Relaxed point defects in CsCuPdS5 (P21/m)

Each is one defect in a periodic cell, named by the atoms that it adds and removes. Nearby atoms may have rearranged, and its site needn't be the most stable one. Unless it was free, the lattice is the bulk crystal's, which may come from another functional.

S in place of one Cs atom (Cs7Cu8Pd8S41, charge +1), relaxed in r2SCAN+rVV10:
64
Lattice="-4.3568 6.8346 -8.7281 -4.3568 -6.8346 -8.7281 -12.2629 0 -0.0574" pbc="T T T"
Pd -14.826 -0.01 -17.466
S -16.489 0.087 -15.792
S -10.261 0.096 -15.772
S -8.18 -1.585 -14.288
S -14.263 -1.715 -14.232
Cs -14.113 1.685 -13.595
Cs -17.378 -1.68 -12.691
Cs -11.135 -1.688 -12.61
S -17.223 1.68 -11.999
S -10.945 1.69 -11.897
S -14.925 -3.359 -10.529
S -14.962 -0.115 -10.491
S -14.931 3.49 -10.457
S -8.801 -3.328 -10.394
S -8.819 -0.112 -10.401
S -8.818 3.507 -10.408
S -13.67 -1.724 -10.102
S -5.388 -5.176 -10.041
S -11.538 -5.141 -9.981
S -7.532 -1.711 -10.009
S -11.525 1.681 -9.961
S -5.39 1.691 -9.98
S -13.646 5.082 -10.03
S -7.527 5.101 -9.996
Cu -13.86 -5.156 -9.707
Cu -7.719 -5.154 -9.691
Cu -13.846 1.665 -9.721
Cu -7.699 1.699 -9.736
Pd -16.583 -3.481 -8.885
Pd -16.586 0.013 -8.77
Pd -16.595 3.404 -8.785
Pd -10.479 -3.444 -8.726
Pd -10.479 -0.029 -8.712
Pd -10.466 3.397 -8.717
Cu -13.161 -1.744 -7.86
Cu -7.141 -1.656 -7.751
Cu -13.214 5.102 -7.777
Cu -7.09 5.149 -7.733
S -15.48 -1.759 -7.638
S -15.532 5.127 -7.553
S -7.267 -5.213 -7.453
S -9.436 -1.743 -7.453
S -13.426 1.683 -7.464
S -7.286 1.746 -7.474
S -9.411 5.12 -7.471
S -13.441 -5.16 -7.442
S -6.067 -3.512 -7.274
S -12.141 -3.567 -7.06
S -12.148 0.077 -7.042
S -6.017 0.138 -7.044
S -12.142 3.287 -7.046
S -5.988 3.327 -7.044
S -3.932 -1.971 -5.591
S -9.911 -1.741 -5.482
S -4.447 -3.861 -5.413
Cs -9.755 1.691 -4.933
Cs -3.673 1.779 -4.858
Cs -12.983 -1.795 -3.914
Cs -6.873 -1.722 -3.77
S -12.836 1.664 -3.333
S -6.694 1.714 -3.222
S -10.548 -0.15 -1.765
S -4.444 -0.124 -1.692
Pd -12.215 -0.023 -0.105

S in place of one Cs atom (Cs7Cu8Pd8S41, charge -1), loosely relaxed in r2SCAN+rVV10:
64
Lattice="-4.3568 6.8346 -8.7281 -4.3568 -6.8346 -8.7281 -12.2629 0 -0.0574" pbc="T T T"
Pd -14.867 -0.001 -17.471
S -16.545 0.115 -15.809
S -10.338 0.109 -15.78
S -8.192 -1.687 -14.277
S -14.302 -1.702 -14.227
Cs -14.071 1.702 -13.666
S -6.705 1.683 -12.842
Cs -17.435 -1.638 -12.662
Cs -11.151 -1.681 -12.63
S -17.141 1.697 -12.096
S -10.964 1.692 -11.933
S -14.966 -3.324 -10.503
S -14.914 -0.127 -10.473
S -14.917 3.528 -10.469
S -8.852 -3.33 -10.424
S -8.874 -0.121 -10.404
S -8.869 3.509 -10.403
S -13.654 -1.755 -10.067
S -13.65 5.154 -10.071
S -11.569 -5.138 -10.01
S -5.435 -5.135 -10.014
S -7.587 -1.713 -10.001
S -11.532 1.694 -9.987
Cu -7.628 1.691 -9.951
S -7.582 5.103 -10
S -5.333 1.696 -9.946
Cu -13.85 1.701 -9.764
Cu -13.892 -5.133 -9.746
Cu -7.747 -5.138 -9.723
Pd -16.619 -3.436 -8.814
Pd -16.595 -0.045 -8.8
Pd -16.595 3.431 -8.79
Pd -10.511 -3.437 -8.74
Pd -10.51 -0.024 -8.714
Pd -10.509 3.418 -8.719
Cu -7.116 -1.753 -7.76
Cu -13.259 -1.741 -7.805
Cu -13.256 5.126 -7.809
Cu -7.11 5.142 -7.757
S -7.295 1.696 -7.555
S -13.488 -5.14 -7.495
S -7.277 -5.14 -7.474
S -15.575 -1.744 -7.542
S -9.444 -1.737 -7.468
S -13.474 1.697 -7.487
S -15.573 5.144 -7.546
S -9.444 5.134 -7.473
S -12.187 -3.56 -7.079
S -12.203 0.087 -7.055
S -6.03 0.089 -7.078
S -12.199 3.306 -7.056
S -6.031 3.303 -7.073
S -5.987 -3.549 -7.048
S -9.947 -1.732 -5.495
S -3.84 -1.749 -5.545
Cs -9.797 1.7 -4.953
Cs -3.702 1.702 -4.878
Cs -13.088 -1.802 -3.932
Cs -6.795 -1.77 -3.897
S -12.856 1.697 -3.321
S -6.734 1.694 -3.257
S -10.603 -0.112 -1.781
S -4.493 -0.116 -1.697
Pd -12.264 -0.009 -0.101

S in place of one Cs atom (Cs7Cu8Pd8S41, charge -3), loosely relaxed in r2SCAN+rVV10:
64
Lattice="-4.3568 6.8346 -8.7281 -4.3568 -6.8346 -8.7281 -12.2629 0 -0.0574" pbc="T T T"
Pd -14.894 0.002 -17.44
S -16.555 0.086 -15.756
S -10.326 0.082 -15.84
S -8.176 -1.737 -14.315
S -14.28 -1.694 -14.139
Cs -13.92 1.683 -13.69
Cs -11.108 -1.584 -12.67
Cs -17.426 -1.628 -12.609
S -7.648 2.729 -12.353
S -16.778 1.668 -12.114
S -10.891 1.807 -11.712
S -14.913 -3.343 -10.552
S -14.841 -0.142 -10.601
S -14.854 3.507 -10.547
S -9.1 3.487 -10.486
S -8.88 -3.337 -10.437
S -8.932 -0.1 -10.35
Cu -7.551 1.76 -10.289
S -5.279 1.684 -10.187
S -5.415 -5.155 -10.079
S -13.588 -1.784 -10.114
S -13.595 5.134 -10.065
S -11.602 -5.133 -9.978
S -7.632 -1.695 -10.021
S -7.686 5.074 -10.024
Cu -7.734 -5.131 -9.751
S -11.607 1.703 -9.809
Cu -13.905 -5.143 -9.686
Cu -13.894 1.683 -9.691
Pd -16.607 -3.427 -8.896
Pd -16.552 -0.018 -8.95
Pd -16.568 3.4 -8.903
Pd -10.518 -3.45 -8.727
Pd -10.545 -0.028 -8.625
Pd -10.639 3.506 -8.553
Cu -13.246 -1.767 -7.832
Cu -7.106 -1.772 -7.796
S -7.304 1.7 -7.779
Cu -13.229 5.084 -7.803
Cu -7.118 5.124 -7.822
S -15.55 -1.714 -7.669
S -15.564 5.119 -7.601
S -7.236 -5.139 -7.516
S -13.494 -5.144 -7.415
S -9.435 -1.763 -7.441
S -13.596 1.612 -7.39
S -9.44 5.179 -7.415
S -6.043 0.111 -7.239
S -6.047 3.269 -7.194
S -5.94 -3.545 -7.097
S -12.178 -3.563 -7.043
S -12.262 0.043 -6.983
S -12.425 3.261 -6.807
S -3.764 -1.754 -5.662
S -9.9 -1.76 -5.453
Cs -9.781 1.711 -5.07
Cs -3.79 1.657 -4.865
Cs -6.717 -1.741 -3.996
Cs -13.031 -1.797 -3.872
S -12.868 1.706 -3.397
S -6.816 1.728 -3.243
S -10.549 -0.124 -1.793
S -4.536 -0.106 -1.663
Pd -12.248 -0.024 -0.143

S in place of one Cu atom (Cs8Cu7Pd8S41, charge +1, atomic moments summing to 1.5 μB), loosely relaxed in r2SCAN+rVV10:
64
Lattice="-4.3568 6.8346 -8.7281 -4.3568 -6.8346 -8.7281 -12.2629 0 -0.0574" pbc="T T T"
Pd -8.712 0.015 -17.431
S -16.507 0.128 -15.791
S -10.369 0.129 -15.739
S -14.222 -1.681 -14.267
S -8.114 -1.628 -14.234
Cs -14.196 1.747 -13.626
Cs -8.042 1.841 -13.609
Cs -17.203 -1.678 -12.714
Cs -11.171 -1.685 -12.545
S -11.115 1.713 -11.961
S -17.234 1.753 -11.913
S -7.983 -0.581 -11.212
S -8.924 -3.492 -10.395
S -14.98 -3.29 -10.44
S -14.979 -0.07 -10.429
S -14.979 3.563 -10.448
S -8.867 3.593 -10.439
S -7.301 -2.249 -10.121
S -13.685 5.161 -10.057
S -11.6 -5.126 -9.976
S -13.707 -1.681 -10.028
S -11.597 1.795 -10.001
S -7.582 5.12 -10.032
S -5.418 -5.133 -9.941
S -5.412 1.759 -9.908
S -8.542 0.667 -9.772
Cu -13.908 -5.103 -9.694
Cu -13.891 1.753 -9.712
Cu -7.707 -5.212 -9.626
Pd -10.524 3.507 -8.778
Pd -10.5 -6.817 -8.746
Pd -10.544 -3.387 -8.746
Pd -4.367 -3.401 -8.689
Pd -4.414 0.011 -8.725
Pd -10.504 0.13 -8.714
Pd -4.377 3.484 -8.706
Cu -7.114 -1.647 -7.882
Cu -13.296 -1.683 -7.774
Cu -13.226 5.149 -7.811
Cu -7.095 5.151 -7.779
S -9.439 -1.665 -7.57
S -13.445 -5.111 -7.455
S -15.593 -1.674 -7.511
S -13.465 1.757 -7.464
S -15.533 5.163 -7.522
S -9.413 5.154 -7.507
S -7.293 -5.1 -7.392
S -7.251 1.821 -7.342
S -12.222 0.128 -7.054
S -12.156 3.338 -7.06
S -12.191 -3.481 -7.048
S -6.04 -3.465 -7.024
S -6.055 0.155 -7.024
S -5.968 3.39 -6.959
S -9.89 -1.686 -5.592
S -3.808 -1.64 -5.49
Cs -9.833 1.72 -4.897
Cs -3.693 1.752 -4.836
Cs -12.952 -1.66 -3.914
Cs -6.857 -1.689 -3.899
S -12.871 1.735 -3.239
S -6.778 1.714 -3.215
S -10.618 -0.078 -1.729
S -4.491 -0.091 -1.702

S in place of one Cu atom (Cs8Cu7Pd8S41, charge +3), loosely relaxed in r2SCAN+rVV10:
64
Lattice="-4.3568 6.8346 -8.7281 -4.3568 -6.8346 -8.7281 -12.2629 0 -0.0574" pbc="T T T"
Pd -8.732 0.004 -17.432
S -16.494 0.1 -15.881
S -10.387 0.166 -15.743
S -14.233 -1.735 -14.39
S -8.069 -1.593 -14.218
Cs -7.992 1.807 -13.67
Cs -14.222 1.702 -13.612
Cs -11.255 -1.765 -12.673
Cs -17.236 -1.705 -12.723
S -11.046 1.591 -12.027
S -17.381 1.697 -11.822
S -8.585 -0.377 -10.797
S -8.862 -3.404 -10.465
S -14.985 -3.3 -10.47
S -8.754 3.644 -10.511
S -15.034 -0.083 -10.442
S -15.019 3.528 -10.443
S -7.371 -2.029 -10.072
S -13.715 -1.675 -10.118
S -11.564 1.716 -10.09
S -13.721 5.117 -10.087
S -7.524 5.178 -10.058
S -11.58 -5.093 -10.047
S -5.42 -5.115 -9.919
Cu -13.876 -5.118 -9.767
Cu -13.869 1.716 -9.785
S -5.481 1.752 -9.809
Cu -7.693 -5.148 -9.624
S -8.454 0.936 -9.324
Pd -10.535 -0.102 -8.851
Pd -10.477 3.477 -8.885
Pd -10.434 -6.752 -8.784
Pd -10.534 -3.378 -8.814
Pd -16.589 -3.395 -8.747
Pd -4.389 0.035 -8.66
Pd -4.429 3.536 -8.702
Cu -13.199 -1.679 -7.915
Cu -7.062 -1.615 -7.82
Cu -13.226 5.091 -7.844
Cu -7.095 5.174 -7.81
S -9.388 -1.771 -7.551
S -9.399 5.15 -7.61
S -13.434 -5.148 -7.535
S -15.517 -1.675 -7.53
S -13.371 1.711 -7.549
S -15.513 5.178 -7.503
S -7.275 -5.048 -7.396
S -12.075 3.301 -7.151
S -12.18 -3.535 -7.114
S -12.115 0.102 -7.139
S -7.163 1.857 -7.064
S -5.983 -3.443 -7.021
S -5.965 0.159 -6.896
S -5.899 3.461 -6.885
S -9.862 -1.697 -5.609
S -3.694 -1.661 -5.515
Cs -3.61 1.772 -4.865
Cs -9.863 1.701 -4.84
Cs -12.923 -1.716 -3.94
Cs -6.809 -1.733 -3.878
S -6.746 1.711 -3.27
S -12.896 1.712 -3.208
S -10.632 -0.106 -1.733
S -4.426 -0.04 -1.717

S in place of one Cu atom (Cs8Cu7Pd8S41, charge -1), loosely relaxed in r2SCAN+rVV10:
64
Lattice="-4.3568 6.8346 -8.7281 -4.3568 -6.8346 -8.7281 -12.2629 0 -0.0574" pbc="T T T"
Pd -14.879 -0.008 -17.427
S -10.398 0.141 -15.756
S -16.49 0.13 -15.701
S -14.367 -1.669 -14.225
S -8.143 -1.572 -14.133
Cs -8.046 1.884 -13.767
Cs -14.085 1.745 -13.618
Cs -11.29 -1.864 -12.736
Cs -17.359 -1.56 -12.504
S -11.012 1.584 -11.939
S -16.978 1.877 -11.919
S -7.495 0.708 -10.868
S -9.082 -0.459 -10.59
S -9.056 -3.57 -10.39
S -14.955 -3.27 -10.448
S -14.875 -0.062 -10.449
S -8.919 3.541 -10.377
S -14.834 3.609 -10.405
S -7.761 -2.016 -10.101
S -5.434 -5.085 -9.993
S -13.635 -1.699 -10.021
S -11.514 1.687 -9.965
S -7.659 5.081 -10.019
S -13.605 5.253 -9.973
S -11.656 -5.202 -9.945
S -5.187 1.883 -9.886
Cu -7.717 -5.209 -9.685
Cu -13.806 1.754 -9.707
Cu -13.945 -5.078 -9.639
Pd -16.541 0.073 -8.775
Pd -4.36 -6.765 -8.694
Pd -10.605 -3.492 -8.683
Pd -4.375 -3.374 -8.722
Pd -10.513 -0.064 -8.749
Pd -10.521 3.43 -8.703
Pd -16.462 3.542 -8.706
Cu -7.145 -1.667 -7.896
Cu -13.251 -1.701 -7.756
Cu -7.115 5.166 -7.791
S -7.226 1.798 -7.677
Cu -13.228 5.165 -7.703
S -7.313 -5.088 -7.462
S -9.465 -1.781 -7.499
S -15.564 -1.674 -7.517
S -9.454 5.129 -7.456
S -13.453 -5.143 -7.4
S -13.457 1.704 -7.435
S -15.524 5.274 -7.428
S -6.059 0.161 -7.153
S -6.066 -3.447 -7.08
S -5.992 3.364 -7.069
S -12.218 -3.513 -6.963
S -12.169 0.106 -7.015
S -12.194 3.319 -7.006
S -9.907 -1.696 -5.511
S -3.786 -1.585 -5.486
Cs -9.778 1.726 -5.002
Cs -3.744 1.793 -4.85
Cs -6.825 -1.792 -3.887
Cs -12.966 -1.639 -3.829
S -12.85 1.787 -3.295
S -6.853 1.602 -3.198
S -10.603 -0.056 -1.701
S -4.527 -0.105 -1.688

S in place of one Cu atom (Cs8Cu7Pd8S41, charge -3), loosely relaxed in r2SCAN+rVV10:
64
Lattice="-4.3568 6.8346 -8.7281 -4.3568 -6.8346 -8.7281 -12.2629 0 -0.0574" pbc="T T T"
Pd -20.945 -0.02 -17.472
S -10.398 0.056 -15.755
S -16.458 0.171 -15.815
S -14.325 -1.624 -14.275
S -8.119 -1.649 -14.091
Cs -14.257 1.81 -13.697
Cs -8.11 1.788 -13.658
Cs -11.305 -1.761 -12.739
Cs -17.292 -1.542 -12.605
S -11.364 1.84 -12.004
S -17.065 1.867 -11.886
S -7.548 0.445 -10.788
S -9.38 -0.28 -10.676
S -8.822 -3.452 -10.461
S -14.917 -0.057 -10.457
S -14.957 -3.275 -10.421
S -8.944 3.437 -10.4
S -14.924 3.611 -10.416
S -7.06 -2.489 -10.073
S -7.624 4.947 -10.068
S -11.547 -5.111 -10.024
S -13.652 -1.678 -10.031
S -11.69 1.82 -9.995
S -13.608 5.19 -9.997
S -5.371 -5.177 -9.909
S -5.296 1.823 -9.855
Cu -13.84 -5.068 -9.718
Cu -7.755 -5.236 -9.593
Cu -13.948 1.767 -9.626
Pd -10.462 -3.38 -8.798
Pd -10.625 0.103 -8.789
Pd -16.555 0.044 -8.743
Pd -16.519 3.484 -8.681
Pd -10.559 3.461 -8.724
Pd -4.337 -3.416 -8.65
Cu -7.053 -1.69 -7.95
Cu -13.233 -1.634 -7.777
Cu -7.103 5.095 -7.832
S -9.379 -1.617 -7.671
Cu -13.231 5.199 -7.722
S -7.247 1.712 -7.577
S -13.404 -5.062 -7.458
S -15.535 -1.7 -7.478
S -9.433 5.137 -7.514
S -7.298 -5.117 -7.387
S -13.509 1.782 -7.375
S -15.5 5.185 -7.392
S -12.124 -3.436 -7.084
S -6.033 0.111 -7.07
S -6.038 -3.513 -6.967
S -12.217 0.172 -6.968
S -6.026 3.305 -7.011
S -12.198 3.368 -6.99
S -9.791 -1.631 -5.646
S -3.715 -1.647 -5.429
Cs -9.806 1.765 -4.98
Cs -3.687 1.768 -4.797
Cs -6.788 -1.659 -3.886
Cs -12.864 -1.636 -3.889
S -6.788 1.708 -3.291
S -12.818 1.745 -3.224
S -10.549 -0.057 -1.695
S -4.401 -0.142 -1.743
Pd -6.09 0.023 -0.059

S in place of one Pd atom (Cs8Cu8Pd7S41, charge -2), relaxed in r2SCAN+rVV10:
64
Lattice="-4.3568 6.8346 -8.7281 -4.3568 -6.8346 -8.7281 -12.2629 0 -0.0574" pbc="T T T"
S -20.485 -0.138 -17.024
S -16.574 0.111 -15.823
S -11.193 0.219 -15.251
S -14.369 -1.727 -14.256
S -8.082 -1.871 -14.08
Cs -8.14 1.582 -13.769
Cs -14.163 1.695 -13.627
Cs -17.317 -1.696 -12.585
Cs -11.224 -1.714 -12.547
S -17.279 1.742 -12.037
S -11.103 1.703 -11.968
S -14.942 -3.385 -10.534
S -8.849 -3.267 -10.481
S -14.954 -0.148 -10.473
S -8.845 -0.062 -10.448
S -14.945 3.47 -10.401
S -8.823 3.553 -10.399
S -5.442 -5.038 -10.17
S -13.678 -1.761 -10.078
S -7.562 -1.669 -10.065
S -13.482 4.928 -10.092
S -11.52 -5.092 -10.014
S -11.572 1.696 -9.995
S -5.434 1.718 -9.985
S -7.55 5.165 -9.94
Cu -13.882 -5.235 -9.829
Cu -7.681 -5.08 -9.824
Cu -13.878 1.644 -9.708
Cu -7.737 1.737 -9.707
Pd -16.629 -3.426 -8.882
Pd -10.521 -6.83 -8.753
Pd -10.479 -3.395 -8.779
Pd -16.622 -0.011 -8.798
Pd -10.505 -0.007 -8.76
Pd -10.529 3.398 -8.741
Pd -4.351 3.4 -8.663
Cu -13.249 -1.753 -7.821
Cu -7.112 -1.665 -7.82
Cu -13.2 5.086 -7.825
Cu -7.17 5.179 -7.687
S -13.488 -5.113 -7.561
S -15.559 -1.75 -7.563
S -7.513 -4.941 -7.516
S -9.422 -1.701 -7.527
S -13.448 1.652 -7.466
S -7.302 1.73 -7.452
S -9.517 5.097 -7.496
S -15.495 5.024 -7.41
S -6.035 -3.505 -7.171
S -12.151 -3.549 -7.102
S -12.163 0.05 -7.066
S -6.021 0.124 -7.064
S -12.169 3.261 -7.047
S -6.05 3.366 -7.002
S -9.884 -1.69 -5.552
S -3.703 -1.789 -5.508
Cs -9.756 1.729 -5.011
Cs -3.663 1.614 -4.86
Cs -6.807 -1.693 -3.93
Cs -12.858 -1.597 -3.706
S -12.829 1.807 -3.491
S -6.657 1.735 -3.251
S -9.813 -0.242 -2.352
S -4.476 -0.077 -1.67

S in place of one Pd atom (Cs8Cu8Pd7S41, charge -1, atomic moments summing to 0.7 μB), loosely relaxed in r2SCAN+rVV10:
64
Lattice="-4.3568 6.8346 -8.7281 -4.3568 -6.8346 -8.7281 -12.2629 0 -0.0574" pbc="T T T"
Pd -14.889 0.002 -17.479
S -20.373 0.023 -17.11
S -16.558 0.116 -15.794
S -10.984 0.152 -15.329
S -8.09 -1.768 -14.172
S -14.357 -1.712 -14.249
Cs -8.104 1.655 -13.709
Cs -14.151 1.697 -13.625
Cs -17.294 -1.725 -12.585
Cs -11.222 -1.726 -12.546
S -17.251 1.711 -12.022
S -11.087 1.698 -11.965
S -14.94 -3.402 -10.492
S -8.834 -3.295 -10.465
S -14.962 -0.162 -10.477
S -8.845 -0.078 -10.455
S -14.974 3.468 -10.422
S -8.846 3.525 -10.41
S -5.488 -5.015 -10.109
S -13.684 -1.773 -10.067
S -13.502 4.922 -10.114
S -11.531 -5.089 -10.002
S -7.562 -1.679 -10.05
S -11.581 1.692 -10
S -5.422 1.705 -9.983
S -7.578 5.136 -9.957
Cu -13.909 -5.28 -9.767
Cu -7.732 -5.127 -9.757
Cu -13.892 1.645 -9.724
Cu -7.739 1.719 -9.716
Pd -16.632 -3.439 -8.843
Pd -10.472 -3.397 -8.772
Pd -16.62 -0.016 -8.793
Pd -10.504 -0.005 -8.763
Pd -10.537 3.395 -8.739
Pd -4.4 3.441 -8.72
Cu -13.24 -1.74 -7.818
Cu -7.111 -1.675 -7.807
Cu -13.221 5.122 -7.839
Cu -7.202 5.154 -7.704
S -15.558 -1.748 -7.555
S -13.445 -5.085 -7.522
S -7.458 -4.998 -7.469
S -9.42 -1.694 -7.525
S -13.472 1.657 -7.477
S -7.289 1.707 -7.466
S -15.543 5.106 -7.493
S -9.525 5.102 -7.492
S -12.121 -3.521 -7.078
S -6.04 -3.508 -7.123
S -12.167 0.072 -7.072
S -6.006 0.109 -7.052
S -12.21 3.28 -7.065
S -6.065 3.356 -7.032
S -9.889 -1.67 -5.554
S -3.726 -1.752 -5.512
Cs -9.773 1.758 -5.022
Cs -3.699 1.653 -4.867
Cs -6.795 -1.699 -3.943
Cs -12.874 -1.67 -3.785
S -12.847 1.709 -3.382
S -6.678 1.737 -3.239
S -9.785 -0.241 -2.38
S -4.504 -0.106 -1.688
